Relaxed surfaces of PtCuZn2 (Pmmn)

Miller indices refer to the conventional cell with roughly a = 4.4 Å, b = 5.5 Å, c = 4.6 Å. A slab's termination, or an adsorbate's site, needn't be the most stable one. Unless it was free, the lattice is the bulk crystal's, which may come from another functional.

A (100) slab (4 Cu, 4 Pt and 8 Zn atoms), relaxed in r2SCAN:
16
Lattice="4.5483 0 0 0 5.4191 0 0 0 20.757" pbc="T T F"
Zn 1.372 2.731 7.01
Zn 1.372 5.397 7.01
Cu 3.617 1.355 7.18
Pt 3.624 4.064 7.213
Pt 0.863 1.355 9.245
Zn 3.133 0.008 9.342
Zn 3.133 2.701 9.342
Cu 0.819 4.064 9.263
Zn 1.415 2.718 11.415
Zn 1.415 5.411 11.415
Cu 3.73 1.355 11.494
Pt 3.685 4.064 11.512
Pt 0.924 1.355 13.544
Cu 0.931 4.064 13.577
Zn 3.176 0.022 13.747
Zn 3.176 2.688 13.747

A (100) slab with CO added as an adsorbate (1 C, 8 Cu, 1 O, 8 Pt and 16 Zn atoms), relaxed in r2SCAN with the first 16 atoms held:
34
Lattice="4.5483 5.4191 0 -4.5483 5.4191 0 0 0 20.757" pbc="T T F"
Zn 1.372 2.731 5.76
Zn -3.176 5.397 5.76
Zn 1.372 5.397 5.76
Zn 1.372 8.15 5.76
Cu -0.931 1.355 5.93
Cu -0.931 6.774 5.93
Pt -0.924 4.064 5.963
Pt -0.924 9.483 5.963
Pt 0.863 1.355 7.995
Cu 0.819 4.064 8.013
Pt 0.863 6.774 7.995
Cu 0.819 9.483 8.013
Zn -1.415 2.701 8.092
Zn -1.415 5.427 8.092
Zn 3.133 5.427 8.092
Zn -1.415 8.121 8.092
Zn 1.409 5.4 10.144
Zn 1.409 8.148 10.144
Zn 1.403 2.673 10.228
Pt -0.865 4.059 10.247
Zn -3.145 5.455 10.229
Cu -0.824 6.774 10.201
Pt -0.865 9.489 10.248
Cu -0.775 1.355 10.28
Cu 0.875 4.092 12.326
Pt 0.876 6.774 12.271
Cu 0.875 9.454 12.327
Zn -1.467 2.714 12.448
Zn -1.389 5.436 12.442
Zn 3.082 5.414 12.449
Zn -1.391 8.111 12.442
Pt 0.84 1.355 12.567
C 0.782 1.355 14.447
O 0.78 1.353 15.591
